Relaxed surfaces of Sc2Ni3Si (P63/mmc)

Miller indices refer to the conventional cell with roughly a = 4.9 Å, c = 7.6 Å. A slab's termination, or an adsorbate's site, needn't be the most stable one. Unless it was free, the lattice is the bulk crystal's, which may come from another functional.

A (10-12) slab (24 Ni, 16 Sc and 8 Si atoms), relaxed in r2SCAN:
48
Lattice="4.9673 0 0 0 11.5118 0 0 0 26.0589" pbc="T T F"
Sc 0 2.795 7.626
Ni 1.222 0.176 8.088
Ni 3.745 0.176 8.088
Sc 2.484 9.128 8.126
Ni 0 5.376 8.504
Si 0 7.63 8.677
Si 2.484 1.942 8.776
Ni 0 9.921 9.128
Sc 2.484 6.055 9.197
Ni 1.23 3.657 9.718
Ni 3.737 3.657 9.718
Sc 0 1.111 10.122
Sc 2.484 10.955 10.334
Ni 1.266 8.338 10.587
Ni 3.701 8.338 10.587
Sc 0 5.824 10.989
Ni 2.484 2.068 11.177
Si 2.484 4.425 11.614
Si 0 10.115 11.562
Ni 2.484 6.775 12.041
Sc 0 3.093 12.241
Ni 1.244 0.415 12.558
Ni 3.724 0.415 12.558
Sc 2.484 9.376 12.869
Sc 0 7.736 13.19
Ni 1.24 5.185 13.501
Ni 3.727 5.185 13.501
Sc 2.484 2.508 13.818
Ni 0 10.337 14.018
Si 0 1.175 14.445
Si 2.484 6.997 14.497
Ni 0 3.532 14.882
Sc 2.484 11.288 15.07
Ni 1.218 8.774 15.472
Ni 3.749 8.774 15.472
Sc 0 6.157 15.725
Sc 2.484 4.489 15.937
Ni 1.254 1.943 16.341
Ni 3.714 1.943 16.341
Ni 2.484 7.191 16.931
Sc 0 11.057 16.862
Si 0 3.658 17.283
Si 2.484 9.482 17.382
Ni 2.484 0.224 17.555
Sc 0 7.984 17.933
Ni 1.262 5.424 17.971
Ni 3.706 5.424 17.971
Sc 2.484 2.805 18.433

A (10-10) slab (18 Ni, 12 Sc and 6 Si atoms), relaxed in r2SCAN:
36
Lattice="4.9673 0 0 0 7.6485 0 0 0 26.391" pbc="T T F"
Sc 0 4.175 7.4
Sc 0 7.298 7.4
Ni 2.484 5.736 7.504
Ni 1.192 1.912 8.333
Ni 3.775 1.912 8.333
Si 2.484 3.838 8.809
Si 2.484 7.635 8.809
Ni 1.213 5.736 9.602
Ni 3.755 5.736 9.602
Sc 0 0.436 10.301
Sc 0 3.388 10.301
Ni 2.484 1.912 10.383
Sc 2.484 4.275 11.752
Ni 0 5.736 11.756
Sc 2.484 7.198 11.752
Ni 1.253 1.912 12.484
Ni 3.715 1.912 12.484
Si 0 0 13.195
Si 0 3.824 13.195
Ni 1.253 5.736 13.907
Ni 3.715 5.736 13.907
Sc 2.484 0.451 14.639
Ni 0 1.912 14.635
Sc 2.484 3.373 14.639
Ni 2.484 5.736 16.008
Sc 0 4.26 16.09
Sc 0 7.213 16.09
Ni 1.213 1.912 16.789
Ni 3.755 1.912 16.789
Si 2.484 0.014 17.582
Si 2.484 3.81 17.582
Ni 1.192 5.736 18.058
Ni 3.775 5.736 18.058
Ni 2.484 1.912 18.887
Sc 0 0.351 18.991
Sc 0 3.473 18.991

A (0001) slab (12 Ni, 8 Sc and 4 Si atoms), relaxed in r2SCAN with the first 8 atoms held:
24
Lattice="4.9673 0 0 -2.4836 4.3018 0 0 0 28.7392" pbc="T T F"
Sc 0 2.868 12.732
Si 0 0 13.186
Sc 2.484 1.434 13.641
Ni 0 1.444 15.099
Ni -1.233 3.58 15.099
Ni 1.233 3.58 15.099
Sc 2.484 1.434 16.556
Si 0 0 17.011
Ni 0 1.456 7.644
Ni -1.223 3.574 7.644
Ni 1.223 3.574 7.644
Sc 2.484 1.434 8.67
Si 0 0 9.418
Sc 0 2.868 9.836
Ni 1.256 0.725 11.254
Ni 3.711 0.725 11.254
Ni 2.484 2.852 11.254
Sc 0 2.868 17.395
Ni 1.246 0.719 18.95
Ni 3.721 0.719 18.95
Ni 2.484 2.863 18.95
Sc 0 2.868 20.246
Si 0 0 20.939
Sc 2.484 1.434 21.222

A (10-11) slab (36 Ni, 24 Sc and 12 Si atoms), relaxed in r2SCAN:
72
Lattice="9.12 0 0 -2.7055 9.5591 0 0 0 26.1483" pbc="T T F"
Si 3.284 0.928 7.652
Ni 1.15 0.334 8.017
Sc 6.152 4.284 7.975
Sc 4.724 9.116 7.969
Ni -0.192 5.1 8.062
Sc 1.463 2.978 8.398
Sc 0.091 7.787 8.407
Ni 4.895 0.071 8.994
Ni 4.215 2.506 8.992
Ni 3.569 4.889 9.144
Ni 2.889 7.254 9.145
Si 5.107 6.606 9.308
Si 6.427 1.819 9.401
Ni 8.669 1.155 9.628
Ni 7.994 3.553 9.64
Ni 7.313 5.937 9.634
Ni 6.627 8.345 9.624
Sc 0.926 5.423 10.141
Sc 2.224 0.63 10.23
Ni 2.771 3.365 10.831
Sc 5.444 4.134 10.829
Ni 1.411 8.142 10.832
Sc 4.078 8.884 10.824
Si 0.504 2.72 11.185
Si -0.858 7.503 11.178
Ni 5.987 6.856 11.549
Sc 4.702 1.332 11.591
Ni 7.347 2.081 11.565
Sc 3.338 6.105 11.622
Sc 0.106 0.033 12.213
Sc -1.199 4.819 12.206
Ni 2.114 1.883 12.749
Ni 1.439 4.285 12.746
Ni 0.755 6.662 12.744
Ni 0.074 9.057 12.748
Si 3.716 3.619 13.076
Si 2.349 8.423 13.072
Ni 6.656 0.6 13.4
Ni 5.991 2.984 13.401
Ni 5.31 5.38 13.404
Ni 4.626 7.757 13.402
Sc -0.455 2.449 13.935
Sc -1.856 7.223 13.942
Sc 2.727 5.936 14.527
Ni 1.424 0.401 14.583
Sc 4.068 1.15 14.557
Ni 0.079 5.186 14.599
Si 6.923 4.539 14.97
Si 5.561 9.321 14.963
Sc 1.987 3.158 15.324
Ni 4.654 3.899 15.317
Sc 0.622 7.908 15.319
Ni 3.294 8.677 15.317
Sc 6.547 1.852 15.918
Sc 5.139 6.618 16.008
Ni 0.102 1.327 16.52
Ni -0.562 3.697 16.524
Ni -1.248 6.104 16.515
Ni -1.929 8.489 16.509
Si 2.344 0.664 16.748
Si 0.959 5.436 16.84
Ni 3.176 4.788 17.004
Ni 2.496 7.153 17.005
Ni 3.875 2.412 17.155
Ni 1.85 9.535 17.157
Sc 5.974 4.254 17.742
Sc 4.603 9.063 17.751
Ni 7.62 2.149 18.131
Ni 6.258 6.942 18.086
Sc 1.341 2.925 18.18
Sc -0.086 7.758 18.174
Si 5.487 1.555 18.496

A (11-22) slab (30 Ni, 20 Sc and 10 Si atoms), relaxed in r2SCAN:
60
Lattice="8.6036 0 0 0 9.12 0 0 0 25.3146" pbc="T T F"
Ni 1.471 4.83 7.826
Sc 5.776 5.851 8.248
Sc 7.148 1.455 8.253
Sc 1.58 2.201 8.483
Ni 3.606 4.168 8.548
Si 8.57 6.49 8.504
Si 4.381 1.954 8.553
Ni 7.932 4.234 8.641
Sc 2.773 6.86 8.644
Ni 0.692 8.764 8.592
Ni 4.942 8.867 8.673
Ni 7.094 7.994 9.506
Ni 5.798 3.472 9.569
Sc 1.469 4.64 10.324
Sc 2.847 0.161 10.35
Si 0.007 0.524 10.543
Ni 7.911 2.757 10.531
Ni 4.977 7.315 10.506
Ni 3.597 2.774 10.622
Si 4.3 5.075 10.555
Ni 0.698 7.324 10.617
Sc 5.748 0.874 10.839
Sc 7.184 5.469 10.863
Ni 1.456 2.103 11.612
Ni 2.84 6.668 11.601
Sc 5.728 3.329 12.386
Sc 7.175 7.911 12.401
Ni 7.888 1.422 12.636
Ni 5.017 5.994 12.638
Ni 3.587 1.424 12.676
Si 0 3.709 12.657
Ni 0.715 5.996 12.679
Si 4.302 8.269 12.657
Sc 2.876 4.089 12.928
Sc 1.429 8.627 12.913
Ni 5.763 0.75 13.714
Ni 7.148 5.315 13.702
Sc 1.419 1.949 14.452
Sc 2.855 6.544 14.476
Ni 7.906 0.094 14.698
Ni 5.007 4.644 14.692
Ni 3.627 0.103 14.808
Si 4.304 2.343 14.76
Ni 0.693 4.661 14.784
Si 8.597 6.894 14.772
Sc 7.134 2.778 14.991
Sc 5.757 7.257 14.964
Ni 2.805 3.946 15.745
Ni 1.51 8.544 15.808
Ni 3.662 7.671 16.642
Sc 5.831 0.558 16.671
Ni 0.672 3.184 16.674
Ni 7.912 7.774 16.722
Si 0.034 0.928 16.81
Ni 4.997 3.25 16.767
Sc 7.023 5.217 16.831
Si 4.223 5.464 16.761
Sc 2.827 1.567 17.067
Sc 1.456 5.963 17.062
Ni 7.133 2.588 17.489

A (10-13) slab (30 Ni, 20 Sc and 10 Si atoms), relaxed in r2SCAN with the first 19 atoms held:
60
Lattice="4.9673 0 0 2.4836 15.0016 0 0 0 25.6785" pbc="T T F"
Ni 3.717 12.897 10.92
Ni 6.218 12.897 10.92
Sc 2.484 0.485 11.08
Ni 4.967 4.167 11.649
Si 2.484 7.6 11.837
Ni 4.967 11.034 12.024
Sc 2.484 14.716 12.593
Ni 1.25 2.304 12.753
Ni 3.717 2.304 12.753
Sc 2.484 4.902 12.908
Si 4.967 13.251 12.933
Sc 4.967 6.598 12.958
Ni 3.734 9.196 13.113
Ni 6.201 9.196 13.113
Sc 2.484 11.786 13.273
Ni 2.484 0.466 13.842
Si 4.967 3.9 14.03
Ni 2.484 7.333 14.218
Sc 4.967 11.015 14.786
Si 4.967 0.054 7.593
Ni 2.484 3.452 7.958
Sc 4.967 7.202 8.25
Sc 4.967 14.272 8.362
Si 2.484 5.636 8.525
Sc 2.484 12.309 8.539
Ni 3.719 9.701 8.664
Ni 6.216 9.701 8.664
Ni 1.267 1.557 8.803
Ni 3.7 1.557 8.803
Sc 4.967 4.053 8.763
Ni 2.484 7.804 9.399
Si 4.967 11.407 9.576
Ni 2.484 14.692 9.894
Sc 2.484 3.449 10.436
Ni 1.219 5.996 10.53
Ni 3.748 5.996 10.53
Si 4.967 1.95 10.744
Sc 4.967 8.623 10.752
Sc 2.484 10.321 10.8
Sc 4.967 1.191 15.034
Ni 3.728 13.596 14.99
Ni 6.207 13.596 14.99
Sc 2.484 2.886 15.109
Si 2.484 9.555 15.08
Ni 1.261 5.506 15.335
Ni 3.706 5.506 15.335
Sc 4.967 8.063 15.425
Ni 2.484 11.815 16.155
Si 2.484 0.115 16.289
Ni 4.967 3.7 16.456
Ni 3.758 9.918 16.982
Ni 6.177 9.918 16.982
Sc 2.484 7.42 17.072
Ni 1.234 1.816 17.197
Ni 3.733 1.816 17.197
Si 4.967 5.859 17.349
Sc 4.967 12.26 17.338
Sc 2.484 14.297 17.291
Sc 2.484 4.299 17.62
Ni 4.967 8.052 17.894

A (10-13) slab (60 Ni, 40 Sc and 20 Si atoms), relaxed in r2SCAN:
120
Lattice="4.9673 0 0 0 30.0033 0 0 0 25.8663" pbc="T T F"
Si 0 0.055 7.609
Ni 2.484 3.432 7.963
Ni 0 18.438 7.976
Sc 0 7.165 8.244
Sc 2.484 22.203 8.236
Sc 2.484 29.272 8.378
Si 2.484 5.612 8.515
Si 0 20.637 8.496
Sc 0 27.314 8.52
Sc 2.484 12.2 8.573
Sc 0 14.248 8.592
Ni 1.232 24.701 8.645
Ni 3.736 24.701 8.645
Ni 1.252 9.679 8.669
Ni 3.715 9.679 8.669
Ni 1.269 1.552 8.824
Ni 3.698 1.552 8.824
Sc 0 4.026 8.769
Sc 2.484 19.074 8.785
Ni 1.207 16.59 8.913
Ni 3.76 16.59 8.913
Ni 2.484 7.783 9.378
Ni 0 22.8 9.373
Si 0 11.384 9.562
Si 2.484 26.409 9.55
Ni 2.484 14.699 9.731
Ni 0 29.696 9.909
Sc 2.484 3.442 10.462
Ni 1.219 5.976 10.517
Ni 3.748 5.976 10.517
Sc 0 18.463 10.452
Ni 1.262 20.994 10.511
Ni 3.705 20.994 10.511
Sc 0 8.612 10.733
Sc 2.484 23.638 10.736
Si 0 1.933 10.771
Sc 2.484 10.315 10.849
Si 2.484 16.948 10.809
Sc 0 25.323 10.778
Ni 1.237 12.905 10.873
Ni 3.73 12.905 10.873
Ni 1.238 27.895 10.895
Ni 3.729 27.895 10.895
Sc 2.484 0.467 11.101
Sc 0 15.521 11.16
Ni 0 4.153 11.643
Ni 2.484 19.163 11.629
Si 2.484 7.567 11.798
Si 0 22.589 11.789
Ni 0 11.062 12.013
Ni 2.484 26.059 12.003
Sc 2.484 14.671 12.542
Sc 0 29.7 12.638
Ni 1.244 2.311 12.782
Ni 3.723 2.311 12.782
Ni 1.24 17.324 12.784
Ni 3.727 17.324 12.784
Sc 2.484 4.909 12.948
Sc 0 6.582 12.918
Si 0 13.251 12.933
Sc 0 19.919 12.948
Sc 2.484 21.593 12.918
Si 2.484 28.252 12.933
Ni 1.24 9.177 13.082
Ni 3.727 9.177 13.082
Ni 1.244 24.19 13.084
Ni 3.723 24.19 13.084
Sc 0 26.805 13.228
Sc 2.484 11.83 13.324
Ni 2.484 0.443 13.863
Ni 0 15.44 13.853
Si 0 3.912 14.077
Si 2.484 18.935 14.068
Ni 2.484 7.339 14.238
Ni 0 22.348 14.224
Sc 0 10.981 14.706
Sc 2.484 26.034 14.765
Ni 1.237 13.596 14.993
Ni 3.73 13.596 14.993
Sc 2.484 16.187 15.018
Ni 1.238 28.609 14.971
Ni 3.729 28.609 14.971
Sc 0 1.179 15.088
Sc 2.484 2.864 15.13
Si 2.484 9.553 15.057
Sc 0 17.89 15.133
Si 0 24.569 15.095
Ni 1.219 20.525 15.349
Ni 3.748 20.525 15.349
Ni 1.262 5.507 15.355
Ni 3.705 5.507 15.355
Sc 0 8.039 15.414
Sc 2.484 23.059 15.404
Ni 0 26.809 15.957
Ni 2.484 11.803 16.135
Si 2.484 0.093 16.316
Si 0 15.118 16.305
Ni 0 3.701 16.493
Ni 2.484 18.719 16.489
Ni 1.207 9.912 16.953
Ni 3.76 9.912 16.953
Ni 1.269 24.95 17.043
Ni 3.698 24.95 17.043
Sc 2.484 7.428 17.081
Sc 0 22.476 17.097
Ni 1.232 1.801 17.221
Ni 3.736 1.801 17.221
Ni 1.252 16.823 17.197
Ni 3.715 16.823 17.197
Sc 0 12.254 17.274
Sc 2.484 14.302 17.293
Sc 0 29.191 17.346
Si 0 5.864 17.37
Si 2.484 20.89 17.352
Sc 2.484 27.233 17.489
Sc 2.484 4.298 17.63
Sc 0 19.337 17.623
Ni 0 8.063 17.89
Ni 2.484 23.07 17.903
Si 0 26.446 18.258
